Relaxed structures from a DFT study of W at the coincidence interface of Mo(110) with Ru(0001)

They can include metastable forms and reference structures, such as a clean host or a free molecule. Learned potentials proposed many of the starting structures, and made any amorphous part.

A periodic cell (Mo89Ru64W), relaxed in r2SCAN with the first 31 atoms held:
154
Lattice="-5.4571 -7.7175 0 11.8238 -2.5725 0 -0.0549 -0.0776 21.9907" pbc="T T T"
Ru -0.762 -8.306 18.39
Ru -5.352 -7.652 18.4
Ru 6.519 -7.525 18.443
Ru 1.784 -7.045 18.424
Ru 4.373 -6.079 18.427
Ru -0.421 -5.485 18.424
Ru 6.842 -4.699 18.4
Ru 9.372 -3.754 18.443
Ru 4.514 -3.25 18.439
Ru -0.374 -2.723 18.427
Ru 2.247 -1.646 18.439
Ru 4.053 -8.742 18.524
Ru -2.884 -6.584 18.488
Ru 9.046 -6.485 18.524
Ru 7.026 -2.016 18.488
Ru 2.083 -4.283 18.559
Mo -3.232 -7.916 20.695
Mo 2.267 -7.928 20.73
Mo 4.991 -7.882 20.741
Mo 7.729 -7.918 20.704
Mo -0.415 -7.815 20.73
Mo 1.317 -5.367 20.724
Mo 6.768 -5.431 20.709
Mo -1.415 -5.324 20.73
Mo 4.039 -5.251 20.724
Mo 9.545 -5.314 20.741
Mo 0.518 -2.761 20.724
Mo 5.887 -2.788 20.695
Mo 11.262 -2.821 20.709
Mo 3.181 -2.73 20.727
Mo 8.598 -2.744 20.704
Mo 1.395 -9.118 0.947
Mo -2.248 -6.542 0.947
Mo 4.118 -9.124 0.956
Mo 6.847 -9.126 0.951
Mo 5.939 -6.55 0.963
Mo 0.49 -6.537 0.978
Mo 3.21 -6.536 0.963
Mo 8.664 -6.549 0.956
Mo -0.418 -3.97 0.963
Mo 2.308 -3.963 0.968
Mo 5.036 -3.968 0.95
Mo 7.753 -3.979 0.951
Mo 10.484 -3.976 0.962
Mo 1.395 -1.392 0.951
Mo 4.13 -1.388 0.95
Mo -3.152 -7.832 3.182
Mo -0.423 -7.826 3.178
Mo 2.305 -7.831 3.18
Mo 5.03 -7.831 3.181
Mo 7.758 -7.834 3.178
Mo -1.336 -5.256 3.179
Mo 1.396 -5.255 3.186
Mo 4.125 -5.254 3.182
Mo 6.848 -5.261 3.173
Mo 9.58 -5.26 3.182
Mo 0.487 -2.681 3.182
Mo 3.216 -2.68 3.181
Mo 5.939 -2.684 3.181
Mo 8.666 -2.688 3.178
Mo 11.396 -2.689 3.173
Mo 1.393 -9.115 5.406
Mo 4.122 -9.117 5.402
Mo 6.85 -9.12 5.404
Mo -2.244 -6.543 5.404
Mo 0.486 -6.541 5.407
Mo 3.214 -6.539 5.411
Mo 5.94 -6.546 5.409
Mo 8.669 -6.544 5.401
Mo -0.42 -3.968 5.412
Mo 2.307 -3.966 5.414
Mo 5.033 -3.971 5.408
Mo 7.756 -3.972 5.404
Mo 10.488 -3.976 5.408
Mo 1.393 -1.397 5.407
Mo 4.126 -1.395 5.415
Mo -3.155 -7.834 7.637
Mo -0.423 -7.823 7.615
Mo 2.31 -7.827 7.629
Mo 5.027 -7.832 7.618
Mo 7.765 -7.838 7.625
Mo -1.336 -5.25 7.629
Mo 4.125 -5.254 7.643
Mo 6.85 -5.267 7.628
Mo 9.577 -5.261 7.617
Mo 1.402 -5.248 7.631
Mo 0.488 -2.682 7.644
Mo 3.219 -2.677 7.642
Mo 5.941 -2.684 7.64
Mo 8.663 -2.684 7.624
Mo 11.389 -2.691 7.629
Mo 6.838 -9.142 9.838
Mo 0.461 -6.576 9.824
Mo 7.739 -3.981 9.839
Mo 1.417 -9.166 9.863
Mo 4.126 -9.076 9.861
Mo 5.96 -6.644 9.851
W -2.301 -6.538 9.868
Mo 3.217 -6.481 9.872
Mo 8.701 -6.518 9.859
Mo 2.304 -3.974 9.891
Mo 5.014 -3.989 9.878
Mo 10.386 -3.988 9.853
Mo -0.37 -3.948 9.869
Mo 1.392 -1.421 9.883
Mo 4.184 -1.308 9.856
Ru 8.083 -7.765 12.025
Ru 1.158 -5.591 12.039
Ru 8.629 -2.363 12.028
Ru 0.817 -8.307 12.145
Ru -3.872 -7.835 12.103
Ru -1.284 -6.818 12.144
Ru 3.647 -4.588 12.135
Ru 6.172 -3.365 12.105
Ru 1.274 -2.912 12.134
Ru 5.667 -8.871 12.154
Ru 3.381 -7.352 12.165
Ru 5.857 -6.001 12.187
Ru 8.383 -5.007 12.155
Ru -1.246 -4.077 12.159
Ru 3.744 -1.931 12.159
Ru -0.793 -1.293 12.186
Ru -0.734 -8.271 14.232
Ru 6.562 -7.543 14.243
Ru 1.796 -7.069 14.23
Ru -2.936 -6.584 14.244
Ru -0.45 -5.479 14.23
Ru 9.34 -3.72 14.243
Ru 7.045 -2.065 14.242
Ru 6.382 -10.26 14.258
Ru 4.069 -8.744 14.285
Ru 9.04 -6.47 14.283
Ru 4.293 -6.002 14.258
Ru 6.838 -4.797 14.257
Ru 2.049 -4.333 14.268
Ru 4.547 -3.276 14.253
Ru -0.273 -2.772 14.257
Ru 2.209 -1.622 14.252
Ru 5.648 -8.838 16.341
Ru 0.871 -8.36 16.33
Ru -3.829 -7.88 16.304
Ru 8.14 -7.755 16.32
Ru 3.367 -7.288 16.35
Ru -1.358 -6.784 16.328
Ru 5.914 -6.09 16.34
Ru 1.143 -5.61 16.294
Ru 8.424 -5.014 16.342
Ru 3.625 -4.561 16.337
Ru -1.18 -4.072 16.35
Ru 6.119 -3.339 16.302
Ru 1.306 -2.921 16.337
Ru 8.613 -2.302 16.32
Ru 3.807 -1.843 16.309
Ru -0.9 -1.271 16.34

A periodic cell (Mo89Ru64W), relaxed in r2SCAN with the first 31 atoms held:
154
Lattice="-5.4571 -7.7175 0 11.8238 -2.5725 0 -0.0549 -0.0776 21.9907" pbc="T T T"
Ru -0.762 -8.306 18.39
Ru -5.352 -7.652 18.4
Ru 6.519 -7.525 18.443
Ru 1.784 -7.045 18.424
Ru 4.373 -6.079 18.427
Ru -0.421 -5.485 18.424
Ru 6.842 -4.699 18.4
Ru 9.372 -3.754 18.443
Ru 4.514 -3.25 18.439
Ru -0.374 -2.723 18.427
Ru 2.247 -1.646 18.439
Ru 4.053 -8.742 18.524
Ru -2.884 -6.584 18.488
Ru 9.046 -6.485 18.524
Ru 7.026 -2.016 18.488
Ru 2.083 -4.283 18.559
Mo -3.232 -7.916 20.695
Mo 2.267 -7.928 20.73
Mo 4.991 -7.882 20.741
Mo 7.729 -7.918 20.704
Mo -0.415 -7.815 20.73
Mo 1.317 -5.367 20.724
Mo 6.768 -5.431 20.709
Mo -1.415 -5.324 20.73
Mo 4.039 -5.251 20.724
Mo 9.545 -5.314 20.741
Mo 0.518 -2.761 20.724
Mo 5.887 -2.788 20.695
Mo 11.262 -2.821 20.709
Mo 3.181 -2.73 20.727
Mo 8.598 -2.744 20.704
Mo 1.398 -9.118 0.947
Mo -2.245 -6.543 0.947
Mo 4.132 -1.388 0.95
Mo 4.121 -9.124 0.956
Mo 6.849 -9.126 0.95
Mo 5.942 -6.55 0.963
Mo 0.493 -6.537 0.978
Mo 3.213 -6.536 0.963
Mo 8.666 -6.549 0.956
Mo -0.415 -3.971 0.963
Mo 2.31 -3.963 0.968
Mo 5.039 -3.968 0.95
Mo 7.755 -3.979 0.951
Mo 10.486 -3.976 0.963
Mo 1.398 -1.392 0.951
Mo -3.147 -7.832 3.181
Mo -0.418 -7.826 3.178
Mo 2.31 -7.831 3.18
Mo 5.035 -7.831 3.181
Mo 7.763 -7.834 3.178
Mo -1.332 -5.256 3.179
Mo 1.401 -5.255 3.185
Mo 4.13 -5.254 3.182
Mo 6.853 -5.261 3.173
Mo 9.585 -5.26 3.181
Mo 0.492 -2.681 3.182
Mo 3.221 -2.681 3.18
Mo 5.945 -2.684 3.181
Mo 8.672 -2.688 3.178
Mo 11.4 -2.689 3.173
Mo 1.401 -9.116 5.405
Mo 4.13 -9.117 5.402
Mo 6.858 -9.12 5.405
Mo -2.237 -6.544 5.404
Mo 0.493 -6.541 5.406
Mo 3.222 -6.539 5.411
Mo 5.947 -6.546 5.408
Mo 8.676 -6.544 5.401
Mo -0.413 -3.968 5.41
Mo 2.315 -3.966 5.414
Mo 5.041 -3.971 5.408
Mo 7.765 -3.973 5.405
Mo 10.495 -3.975 5.408
Mo 1.401 -1.396 5.407
Mo 4.132 -1.394 5.415
Mo -3.144 -7.831 7.64
Mo -0.412 -7.825 7.613
Mo 2.32 -7.828 7.629
Mo 5.037 -7.833 7.62
Mo 7.772 -7.837 7.624
Mo -1.326 -5.251 7.629
Mo 4.135 -5.255 7.642
Mo 6.859 -5.268 7.629
Mo 9.588 -5.263 7.618
Mo 1.41 -5.248 7.63
Mo 0.498 -2.679 7.641
Mo 3.23 -2.675 7.641
Mo 5.951 -2.685 7.64
Mo 8.673 -2.685 7.625
Mo 11.399 -2.69 7.63
Mo 6.857 -9.142 9.839
Mo 0.476 -6.577 9.821
Mo 7.749 -3.984 9.839
Mo 1.426 -9.168 9.863
Mo 4.137 -9.077 9.861
Mo 5.973 -6.647 9.852
Mo -2.287 -6.54 9.864
Mo 3.23 -6.482 9.872
Mo 8.715 -6.522 9.862
Mo 2.322 -3.973 9.886
Mo 5.024 -3.989 9.879
Mo 10.4 -3.989 9.854
W -0.357 -3.948 9.868
Mo 1.401 -1.424 9.886
Mo 4.198 -1.305 9.853
Ru 8.072 -7.762 12.027
Ru 1.148 -5.587 12.035
Ru 8.628 -2.363 12.028
Ru 0.811 -8.308 12.143
Ru -3.881 -7.834 12.109
Ru -1.291 -6.82 12.145
Ru 3.64 -4.586 12.137
Ru 6.17 -3.364 12.105
Ru 1.265 -2.916 12.13
Ru 5.662 -8.873 12.153
Ru 3.374 -7.354 12.164
Ru 5.848 -6 12.187
Ru 8.375 -5.008 12.156
Ru -1.251 -4.078 12.164
Ru 3.736 -1.927 12.151
Ru -0.803 -1.292 12.193
Ru -0.74 -8.27 14.229
Ru 6.556 -7.542 14.243
Ru 1.791 -7.068 14.227
Ru -2.939 -6.583 14.242
Ru -0.453 -5.481 14.23
Ru 9.335 -3.721 14.244
Ru 7.041 -2.064 14.242
Ru 6.378 -10.26 14.26
Ru 4.066 -8.743 14.285
Ru 9.033 -6.469 14.288
Ru 4.288 -6.002 14.258
Ru 6.833 -4.797 14.256
Ru 2.046 -4.332 14.268
Ru 4.542 -3.274 14.251
Ru -0.276 -2.771 14.26
Ru 2.204 -1.624 14.251
Ru 5.645 -8.838 16.342
Ru 0.868 -8.36 16.329
Ru -3.83 -7.88 16.303
Ru 8.136 -7.755 16.321
Ru -1.36 -6.784 16.329
Ru 5.911 -6.089 16.34
Ru 1.141 -5.611 16.294
Ru 8.421 -5.013 16.343
Ru 3.623 -4.56 16.337
Ru -1.183 -4.072 16.349
Ru 10.922 -3.844 16.341
Ru 6.117 -3.338 16.301
Ru 1.305 -2.922 16.337
Ru 8.61 -2.302 16.32
Ru 3.805 -1.842 16.308
Ru 3.364 -7.288 16.35

A slab (Mo89Ru64W), relaxed in r2SCAN with the first 31 atoms held:
154
Lattice="-5.4571 -7.7175 0 11.8238 -2.5725 0 0 0 32.57" pbc="T T F"
Ru -0.761 -8.306 12.695
Ru -5.352 -7.652 12.705
Ru 6.519 -7.525 12.748
Ru 1.785 -7.045 12.729
Ru 4.373 -6.079 12.733
Ru -0.421 -5.485 12.729
Ru 6.843 -4.699 12.705
Ru 9.372 -3.754 12.748
Ru 4.515 -3.25 12.744
Ru -0.373 -2.723 12.733
Ru 2.247 -1.647 12.744
Ru 4.053 -8.742 12.829
Ru -2.884 -6.584 12.793
Ru 9.047 -6.485 12.829
Ru 7.027 -2.016 12.793
Ru 2.083 -4.283 12.865
Mo -3.232 -7.916 15
Mo 2.268 -7.928 15.035
Mo 4.991 -7.882 15.046
Mo 7.729 -7.918 15.009
Mo -0.414 -7.815 15.035
Mo 1.317 -5.367 15.029
Mo 6.769 -5.432 15.014
Mo -1.415 -5.324 15.035
Mo 4.04 -5.251 15.029
Mo 9.545 -5.314 15.046
Mo 0.519 -2.761 15.029
Mo 5.887 -2.788 15
Mo 11.263 -2.821 15.014
Mo 3.182 -2.73 15.032
Mo 8.598 -2.745 15.009
Ru 5.663 -8.871 6.511
Ru 0.883 -8.382 6.509
Ru -3.888 -7.896 6.504
Ru 8.158 -7.739 6.501
Ru 3.388 -7.262 6.51
Ru -1.378 -6.782 6.51
Ru 5.892 -6.131 6.517
Ru 1.119 -5.647 6.506
Ru 8.392 -5.009 6.512
Ru 3.622 -4.539 6.5
Ru -1.158 -4.049 6.51
Ru 10.896 -3.88 6.517
Ru 6.125 -3.402 6.503
Ru 1.332 -2.921 6.5
Ru 8.626 -2.281 6.501
Ru 3.842 -1.798 6.5
Ru 4.069 -8.707 8.544
Ru -0.704 -8.227 8.518
Ru 6.582 -7.569 8.536
Ru 1.802 -7.082 8.524
Ru -2.963 -6.594 8.53
Ru 4.302 -5.974 8.529
Ru -0.46 -5.482 8.524
Ru 6.815 -4.826 8.519
Ru 2.04 -4.347 8.531
Ru -2.748 -3.888 8.544
Ru 9.312 -3.711 8.536
Ru 4.531 -3.246 8.519
Ru -0.248 -2.756 8.528
Ru 7.045 -2.095 8.53
Ru 2.247 -1.632 8.518
Ru -0.004 -0.004 8.519
Ru 5.652 -8.851 10.637
Ru 0.877 -8.367 10.634
Ru -3.838 -7.895 10.604
Ru 8.15 -7.75 10.628
Ru 3.374 -7.274 10.642
Ru -1.364 -6.781 10.634
Ru 5.911 -6.1 10.632
Ru 1.142 -5.616 10.607
Ru 8.412 -5.015 10.636
Ru 3.626 -4.55 10.639
Ru -1.166 -4.063 10.642
Ru 6.111 -3.354 10.604
Ru 1.317 -2.92 10.638
Ru 8.619 -2.291 10.628
Ru 3.819 -1.828 10.597
Ru -0.904 -1.281 10.632
Mo 6.792 -9.203 17.245
Mo -2.302 -6.621 17.243
Mo 7.699 -4.057 17.245
Mo 4.982 -4.046 17.247
Mo 1.341 -1.47 17.248
Mo 4.075 -1.465 17.246
Mo 6.798 -1.479 17.244
Mo 4.066 -9.2 17.253
Mo 0.434 -6.617 17.275
Mo 3.156 -6.614 17.258
Mo 5.886 -6.626 17.256
Mo 8.61 -6.625 17.254
Mo 10.431 -4.052 17.255
Mo -0.472 -4.048 17.258
Mo 2.252 -4.043 17.262
Mo -3.209 -7.908 19.474
Mo -0.479 -7.905 19.469
Mo 2.252 -7.911 19.474
Mo 4.977 -7.908 19.474
Mo 7.705 -7.912 19.469
Mo -1.394 -5.333 19.473
Mo 1.339 -5.336 19.48
Mo 4.069 -5.333 19.472
Mo 6.794 -5.34 19.468
Mo 9.525 -5.334 19.474
Mo 0.432 -2.761 19.472
Mo 3.162 -2.759 19.472
Mo 5.887 -2.763 19.474
Mo 8.612 -2.765 19.47
Mo 11.34 -2.767 19.467
Mo 1.336 -9.195 21.7
Mo 4.068 -9.195 21.702
Mo 6.795 -9.195 21.702
Mo -2.299 -6.624 21.701
Mo 0.43 -6.622 21.702
Mo 3.158 -6.622 21.706
Mo 5.886 -6.622 21.701
Mo 8.614 -6.621 21.702
Mo 10.435 -4.051 21.701
Mo -0.479 -4.049 21.705
Mo 2.25 -4.05 21.703
Mo 4.98 -4.05 21.701
Mo 7.707 -4.048 21.703
Mo 1.338 -1.476 21.7
Mo 4.067 -1.478 21.706
Mo -3.21 -7.909 23.945
Mo -0.48 -7.91 23.946
Mo 2.248 -7.908 23.946
Mo 4.976 -7.911 23.946
W 7.706 -7.908 23.94
Mo -1.389 -5.335 23.945
Mo 1.34 -5.335 23.947
Mo 4.067 -5.336 23.947
Mo 6.797 -5.334 23.946
Mo 9.523 -5.337 23.947
Mo 0.43 -2.764 23.946
Mo 3.159 -2.764 23.944
Mo 5.886 -2.762 23.947
Mo 8.614 -2.763 23.944
Mo 11.344 -2.763 23.948
Mo 1.339 -9.195 26.069
Mo 4.067 -9.194 26.07
Mo 6.794 -9.195 26.078
Mo -2.304 -6.62 26.065
Mo 0.43 -6.623 26.072
Mo 3.157 -6.622 26.069
Mo 5.892 -6.626 26.066
Mo 8.617 -6.621 26.078
Mo -0.478 -4.05 26.067
Mo 2.247 -4.052 26.071
Mo 4.975 -4.05 26.069
Mo 7.705 -4.049 26.068
Mo 10.433 -4.049 26.067
Mo 1.341 -1.48 26.067
Mo 4.068 -1.477 26.069

A slab (Mo89Ru64W), relaxed in r2SCAN with the first 31 atoms held:
154
Lattice="-5.4571 -7.7175 0 11.8238 -2.5725 0 0 0 32.57" pbc="T T F"
Ru -0.761 -8.306 12.695
Ru -5.352 -7.652 12.705
Ru 6.519 -7.525 12.748
Ru 1.785 -7.045 12.729
Ru 4.373 -6.079 12.733
Ru -0.421 -5.485 12.729
Ru 6.843 -4.699 12.705
Ru 9.372 -3.754 12.748
Ru 4.515 -3.25 12.744
Ru -0.373 -2.723 12.733
Ru 2.247 -1.647 12.744
Ru 4.053 -8.742 12.829
Ru -2.884 -6.584 12.793
Ru 9.047 -6.485 12.829
Ru 7.027 -2.016 12.793
Ru 2.083 -4.283 12.865
Mo -3.232 -7.916 15
Mo 2.268 -7.928 15.035
Mo 4.991 -7.882 15.046
Mo 7.729 -7.918 15.009
Mo -0.414 -7.815 15.035
Mo 1.317 -5.367 15.029
Mo 6.769 -5.432 15.014
Mo -1.415 -5.324 15.035
Mo 4.04 -5.251 15.029
Mo 9.545 -5.314 15.046
Mo 0.519 -2.761 15.029
Mo 5.887 -2.788 15
Mo 11.263 -2.821 15.014
Mo 3.182 -2.73 15.032
Mo 8.598 -2.745 15.009
Ru 5.663 -8.872 6.51
Ru 0.883 -8.382 6.509
Ru -3.888 -7.896 6.503
Ru 8.157 -7.74 6.501
Ru 3.387 -7.262 6.51
Ru -1.378 -6.782 6.509
Ru 5.892 -6.131 6.517
Ru 1.119 -5.647 6.506
Ru 8.392 -5.009 6.511
Ru 3.622 -4.539 6.5
Ru -1.158 -4.049 6.51
Ru 10.896 -3.88 6.517
Ru 6.125 -3.402 6.503
Ru 1.332 -2.921 6.5
Ru 8.626 -2.281 6.501
Ru 3.842 -1.798 6.5
Ru 4.069 -8.707 8.544
Ru -0.704 -8.227 8.518
Ru 6.582 -7.569 8.536
Ru 1.802 -7.082 8.524
Ru -2.963 -6.594 8.53
Ru 4.302 -5.974 8.529
Ru -0.46 -5.482 8.524
Ru 6.815 -4.826 8.519
Ru 2.04 -4.347 8.531
Ru -2.748 -3.888 8.544
Ru 9.312 -3.711 8.536
Ru 4.531 -3.246 8.519
Ru -0.248 -2.756 8.528
Ru 7.045 -2.095 8.53
Ru 2.246 -1.632 8.518
Ru -0.004 -0.004 8.519
Ru 5.652 -8.851 10.637
Ru 0.877 -8.367 10.634
Ru -3.839 -7.895 10.604
Ru 8.15 -7.75 10.628
Ru 3.374 -7.274 10.642
Ru -1.364 -6.781 10.634
Ru 5.911 -6.1 10.632
Ru 1.142 -5.616 10.607
Ru 8.411 -5.015 10.636
Ru 3.626 -4.55 10.639
Ru -1.166 -4.063 10.642
Ru 6.11 -3.354 10.604
Ru 1.317 -2.92 10.638
Ru 8.619 -2.291 10.628
Ru 3.819 -1.828 10.597
Ru -0.905 -1.281 10.632
Mo 6.792 -9.203 17.245
Mo -2.302 -6.62 17.243
Mo 7.699 -4.057 17.245
Mo 4.982 -4.046 17.247
Mo 1.341 -1.47 17.248
Mo 4.076 -1.465 17.245
Mo 6.799 -1.479 17.244
Mo 4.066 -9.2 17.253
Mo 0.434 -6.617 17.275
Mo 3.156 -6.614 17.258
Mo 5.886 -6.626 17.256
Mo 8.61 -6.625 17.254
Mo 10.431 -4.052 17.255
Mo -0.472 -4.048 17.258
Mo 2.253 -4.042 17.262
Mo -3.208 -7.908 19.473
Mo -0.478 -7.905 19.468
Mo 2.253 -7.911 19.474
Mo 4.977 -7.907 19.474
Mo 7.705 -7.911 19.47
Mo -1.394 -5.333 19.472
Mo 1.34 -5.336 19.479
Mo 4.069 -5.332 19.472
Mo 6.794 -5.339 19.469
Mo 9.525 -5.334 19.474
Mo 0.432 -2.761 19.472
Mo 3.162 -2.759 19.472
Mo 5.888 -2.763 19.474
Mo 8.613 -2.765 19.471
Mo 11.341 -2.766 19.468
Mo 1.337 -9.194 21.701
Mo 4.07 -9.194 21.703
Mo 6.795 -9.193 21.702
Mo -2.298 -6.623 21.696
Mo 0.43 -6.622 21.7
Mo 3.158 -6.622 21.707
Mo 5.886 -6.621 21.702
Mo 8.614 -6.62 21.702
Mo 10.435 -4.05 21.702
Mo -0.479 -4.048 21.705
Mo 2.249 -4.048 21.703
Mo 4.98 -4.049 21.702
Mo 7.707 -4.049 21.704
Mo 1.337 -1.475 21.701
Mo 4.068 -1.478 21.704
Mo -3.209 -7.908 23.938
Mo -0.479 -7.91 23.946
Mo 2.249 -7.907 23.947
Mo 4.978 -7.91 23.947
Mo 7.705 -7.907 23.944
Mo -1.389 -5.335 23.938
Mo 1.34 -5.333 23.947
Mo 4.067 -5.335 23.947
Mo 6.798 -5.335 23.947
Mo 9.525 -5.336 23.946
Mo 0.43 -2.763 23.945
Mo 3.158 -2.763 23.944
Mo 5.887 -2.762 23.947
Mo 8.616 -2.762 23.945
Mo 11.345 -2.763 23.947
Mo 1.343 -9.196 26.067
Mo 4.069 -9.193 26.069
Mo 6.802 -9.191 26.076
W -2.3 -6.622 26.053
Mo 0.424 -6.624 26.077
Mo 3.16 -6.619 26.067
Mo 5.886 -6.618 26.068
Mo 8.616 -6.628 26.076
Mo -0.485 -4.055 26.07
Mo 2.245 -4.05 26.071
Mo 4.975 -4.048 26.067
Mo 7.709 -4.048 26.067
Mo 10.436 -4.05 26.069
Mo 1.346 -1.473 26.07
Mo 4.068 -1.469 26.074

A slab (Mo90Ru64W), relaxed in r2SCAN with the first 31 atoms held:
155
Lattice="-5.4571 -7.7175 0 11.8238 -2.5725 0 0 0 32.57" pbc="T T F"
Ru -0.761 -8.306 12.695
Ru -5.352 -7.652 12.705
Ru 6.519 -7.525 12.748
Ru 1.785 -7.045 12.729
Ru 4.373 -6.079 12.733
Ru -0.421 -5.485 12.729
Ru 6.843 -4.699 12.705
Ru 9.372 -3.754 12.748
Ru 4.515 -3.25 12.744
Ru -0.373 -2.723 12.733
Ru 2.247 -1.647 12.744
Ru 4.053 -8.742 12.829
Ru -2.884 -6.584 12.793
Ru 9.047 -6.485 12.829
Ru 7.027 -2.016 12.793
Ru 2.083 -4.283 12.865
Mo -3.232 -7.916 15
Mo 2.268 -7.928 15.035
Mo 4.991 -7.882 15.046
Mo 7.729 -7.918 15.009
Mo -0.414 -7.815 15.035
Mo 1.317 -5.367 15.029
Mo 6.769 -5.432 15.014
Mo -1.415 -5.324 15.035
Mo 4.04 -5.251 15.029
Mo 9.545 -5.314 15.046
Mo 0.519 -2.761 15.029
Mo 5.887 -2.788 15
Mo 11.263 -2.821 15.014
Mo 3.182 -2.73 15.032
Mo 8.598 -2.745 15.009
W 7.058 -2.093 4.863
Ru 0.819 -8.25 6.425
Ru 6.043 -3.507 6.42
Ru 8.779 -2.299 6.415
Ru 5.678 -8.882 6.505
Ru -3.882 -7.905 6.508
Ru 8.159 -7.722 6.498
Ru 3.404 -7.24 6.491
Ru -1.375 -6.764 6.505
Ru 5.89 -6.143 6.514
Ru 1.11 -5.648 6.505
Ru 8.416 -5.047 6.497
Ru 3.615 -4.544 6.497
Ru -1.169 -4.043 6.515
Ru 1.354 -2.911 6.497
Ru 3.804 -1.792 6.489
Ru -0.908 -1.302 6.51
Ru -0.721 -8.231 8.532
Ru 6.589 -7.574 8.541
Ru 1.816 -7.084 8.532
Ru -2.968 -6.588 8.53
Ru 4.305 -5.97 8.53
Ru -0.462 -5.478 8.53
Ru 6.831 -4.833 8.527
Ru 2.035 -4.343 8.536
Ru -2.746 -3.892 8.545
Ru 9.313 -3.729 8.549
Ru 4.519 -3.234 8.53
Ru -0.237 -2.759 8.529
Ru 7.044 -2.095 8.535
Ru 2.238 -1.634 8.524
Ru 0 -0.005 8.525
Ru 4.066 -8.693 8.553
Ru 5.651 -8.854 10.636
Ru 0.874 -8.363 10.618
Ru -3.838 -7.892 10.607
Ru 8.153 -7.749 10.634
Ru -1.366 -6.78 10.632
Ru 5.909 -6.099 10.63
Ru 1.142 -5.618 10.605
Ru 3.627 -4.552 10.638
Ru -1.165 -4.061 10.643
Ru 6.109 -3.364 10.587
Ru 1.315 -2.92 10.646
Ru 8.628 -2.291 10.613
Ru 3.823 -1.832 10.612
Ru -0.902 -1.282 10.63
Ru 3.372 -7.276 10.653
Ru 8.408 -5.013 10.651
Mo 6.792 -9.203 17.245
Mo -2.302 -6.62 17.243
Mo 7.699 -4.057 17.245
Mo 4.982 -4.045 17.247
Mo 1.342 -1.469 17.248
Mo 4.076 -1.466 17.246
Mo 6.799 -1.479 17.244
Mo 4.066 -9.199 17.253
Mo 0.434 -6.616 17.276
Mo 3.156 -6.614 17.258
Mo 5.886 -6.626 17.256
Mo 8.61 -6.625 17.254
Mo 10.431 -4.052 17.256
Mo -0.472 -4.047 17.259
Mo 2.252 -4.042 17.262
Mo -3.208 -7.907 19.474
Mo -0.478 -7.905 19.468
Mo 2.253 -7.911 19.474
Mo 4.977 -7.907 19.474
Mo 7.706 -7.911 19.471
Mo -1.394 -5.333 19.473
Mo 1.339 -5.335 19.479
Mo 4.069 -5.332 19.472
Mo 6.795 -5.339 19.469
Mo 9.525 -5.334 19.474
Mo 0.432 -2.76 19.473
Mo 3.162 -2.758 19.472
Mo 5.888 -2.763 19.474
Mo 8.612 -2.765 19.47
Mo 11.341 -2.766 19.468
Mo 1.337 -9.194 21.7
Mo 4.07 -9.194 21.702
Mo 6.796 -9.193 21.703
Mo -2.298 -6.623 21.701
Mo 0.43 -6.621 21.702
Mo 3.159 -6.621 21.706
Mo 5.886 -6.621 21.701
Mo 8.614 -6.621 21.703
Mo 10.435 -4.05 21.701
Mo -0.48 -4.049 21.705
Mo 2.249 -4.048 21.703
Mo 4.98 -4.049 21.701
Mo 7.707 -4.049 21.703
Mo 1.338 -1.474 21.701
Mo 4.068 -1.477 21.706
Mo -3.208 -7.907 23.946
Mo -0.48 -7.909 23.946
Mo 2.249 -7.908 23.945
Mo 4.977 -7.909 23.946
Mo 7.706 -7.907 23.944
Mo -1.389 -5.335 23.945
Mo 1.34 -5.333 23.946
Mo 4.068 -5.335 23.946
Mo 6.797 -5.335 23.946
Mo 9.524 -5.336 23.946
Mo 0.43 -2.763 23.946
Mo 3.159 -2.763 23.943
Mo 5.888 -2.762 23.946
Mo 8.615 -2.762 23.944
Mo 11.345 -2.762 23.946
Mo 1.34 -9.194 26.068
Mo 4.069 -9.193 26.069
Mo 6.795 -9.193 26.068
Mo -2.299 -6.621 26.067
Mo 0.43 -6.621 26.069
Mo 3.159 -6.621 26.067
Mo 5.888 -6.622 26.068
Mo 8.617 -6.62 26.069
Mo 2.247 -4.051 26.07
Mo -0.48 -4.049 26.067
Mo 4.976 -4.048 26.067
Mo 7.707 -4.05 26.068
Mo 10.433 -4.048 26.068
Mo 1.341 -1.477 26.067
Mo 4.068 -1.476 26.068
